Relaxed crystal structures

Li3CuS2 (Ibam), relaxed in PBE:
{"group": "Ibam", "cell": {"a": 5.706, "b": 11.253, "c": 6.07}, "sites": [["Cu", "4c", 0, 0, 0], ["Li", "4b", 0.5, 0, 0.25], ["Li", "8g", 0, 0.2346, 0.25], ["S", "8j", 0.2734, 0.1337, 0]]}

LiCu3ZrS4 (P-43m), relaxed in PBE:
{"group": "P-43m", "cell": {"a": 5.634}, "sites": [["Zr", "1a", 0, 0, 0], ["Li", "1b", 0.5, 0.5, 0.5], ["Cu", "3d", 0.5, 0, 0], ["S", "4e", 0.2463, 0.2463, 0.2463]]}

Li2Cu2HfS4 (P-42m), relaxed in PBE:
{"group": "P-42m", "cell": {"a": 5.6, "c": 5.932}, "sites": [["Hf", "1a", 0, 0, 0], ["Cu", "2e", 0.5, 0, 0], ["Li", "1b", 0.5, 0.5, 0.5], ["Li", "1c", 0, 0, 0.5], ["S", "4n", 0.2478, 0.2478, 0.2298]]}

Li2Cu2HfS4 (Pma2), relaxed in PBE:
{"group": "Pma2", "cell": {"a": 8.089, "b": 8.195, "c": 5.604}, "sites": [["Hf", "2c", 0.25, 0.2376, 0], ["Cu", "2a", 0, 0, -0.0026], ["Cu", "2c", 0.25, 0.2351, 0.4997], ["Li", "2b", 0, 0.5, -0.0031], ["Li", "2c", 0.75, 0.2582, 0.4953], ["S", "2c", 0.25, -0.0022, 0.2415], ["S", "2c", 0.25, 0.4727, 0.252], ["S", "4d", 0.01, 0.2378, 0.7513]]}

Li3Cu5Hf2S8 (I-4m2), relaxed in PBE:
{"group": "I-4m2", "cell": {"a": 7.935, "c": 11.526}, "sites": [["Li", "2a", 0, 0, 0], ["Li", "4f", 0, 0.5, 0.9921], ["Cu", "2b", 0, 0, 0.5], ["Cu", "8h", 0.2483, 0.7483, 0.25], ["Hf", "4e", 0, 0, 0.2559], ["S", "8i", 0.2454, 0, 0.1361], ["S", "8i", 0.2473, 0, 0.6259]]}

Li3Cu5Hf2S8 (P-42m), relaxed in PBE:
{"group": "P-42m", "cell": {"a": 5.612, "c": 11.546}, "sites": [["Li", "1a", 0, 0, 0], ["Li", "1d", 0.5, 0.5, 0], ["Li", "1b", 0.5, 0.5, 0.5], ["Cu", "1c", 0, 0, 0.5], ["Cu", "4m", 0, 0.5, 0.2568], ["Hf", "2g", 0, 0, 0.2562], ["S", "4n", 0.249, 0.249, 0.1393], ["S", "4n", 0.2444, 0.2444, 0.6236]]}

NaCu2TaS4 (Ama2), relaxed in PBE:
{"group": "Ama2", "cell": {"a": 7.664, "b": 19.364, "c": 5.616}, "sites": [["Ta", "4b", 0.25, 0.1053, 0], ["Cu", "4a", 0, 0, -0.0126], ["Cu", "4b", 0.25, 0.1004, 0.4974], ["Na", "4b", 0.75, 0.1766, -0.0115], ["S", "4b", 0.25, 0.0053, 0.2319], ["S", "4b", 0.25, 0.1977, 0.2517], ["S", "8c", 0.0083, 0.0996, 0.7531]]}
